Relaxed point defects in ScHf6N9 (C2/m)

Each is one defect in a periodic cell, named by the atoms that it adds and removes. Nearby atoms may have rearranged, and its site needn't be the most stable one. Unless it was free, the lattice is the bulk crystal's, which may come from another functional.

One interstitial He atom (HeHf30N45Sc5), relaxed in r2SCAN with the lattice free:
81
Lattice="2.7285 0 -11.8664 2.4661 7.7414 11.8911 2.4661 -7.7414 11.8911" pbc="T T T"
Hf 2.717 -0.013 -5.221
N 4.144 -1.535 -4.711
N 4.152 1.536 -4.696
N 1.657 -0.034 -3.305
N 4.177 -4.647 -1.956
N 4.176 -1.571 -2.025
N 4.186 1.536 -1.999
N 4.176 4.644 -2.025
Hf 2.709 -3.106 -1.528
Hf 2.797 -0.053 -1.48
Hf 2.797 3.125 -1.48
N 1.344 1.536 -0.781
N 1.46 -1.572 -0.602
Sc 5.157 1.536 0.017
Sc 5.156 -4.621 0.079
Sc 5.156 7.693 0.079
N 3.731 -3.107 0.633
N 3.699 0.002 0.6
N 3.699 3.07 0.6
Hf 2.445 -1.565 1.473
Hf 2.428 1.536 1.555
N 0.993 -0.014 1.983
N 3.524 -4.618 3.28
Hf 5.038 -3.101 3.294
N 3.548 -1.556 3.299
Hf 5.031 -0.022 3.348
N 3.54 1.536 3.305
Hf 5.031 3.094 3.348
N 3.548 4.628 3.299
Hf 5.038 6.174 3.294
Hf 4.955 -6.205 3.465
N 1.012 -0.027 4.656
N 1.012 3.099 4.656
Hf 2.44 -4.643 5.133
Hf 2.429 -1.551 5.15
Hf 2.429 4.624 5.15
Hf 2.492 1.536 5.191
N 3.946 -6.205 5.617
N 3.803 -0.014 5.934
N 3.803 3.086 5.934
N 3.763 -3.133 5.973
N 3.763 6.206 5.973
Hf 5.183 -4.656 6.67
Hf 5.146 -1.569 6.688
Hf 5.146 4.641 6.688
Hf 5.259 1.536 6.769
N 6.568 -0.11 7.136
N 6.568 3.182 7.136
N 6.61 -3.134 7.18
He 2.854 -6.205 7.334
Hf 2.591 -3.159 8.438
Hf 2.591 6.231 8.438
Hf 2.59 -0.025 8.499
Hf 2.59 3.098 8.499
N 4.123 -4.635 8.586
N 4.065 -1.568 8.556
N 4.072 1.536 8.561
N 4.065 4.64 8.556
Hf 2.827 -6.205 9.235
N 6.643 -0.022 9.935
Hf 5.176 -1.563 10.363
Hf 5.134 1.536 10.396
N 3.899 -0.015 11.247
N 3.899 3.088 11.247
N 3.926 -3.097 11.289
Sc 2.468 -1.57 11.864
Sc 2.468 4.643 11.864
N 6.197 -1.562 12.525
N 6.163 1.536 12.516
Hf 4.912 -3.104 13.364
Hf 4.887 -0.007 13.372
Hf 4.887 3.08 13.372
N 3.459 -4.655 13.874
N 3.437 -1.555 13.857
N 3.433 1.536 13.877
N 3.437 4.627 13.857
N 5.99 -0.051 15.171
N 3.443 -1.583 16.518
N 3.443 4.656 16.518
N 3.457 1.536 16.565
Hf 4.906 -0.026 17.024
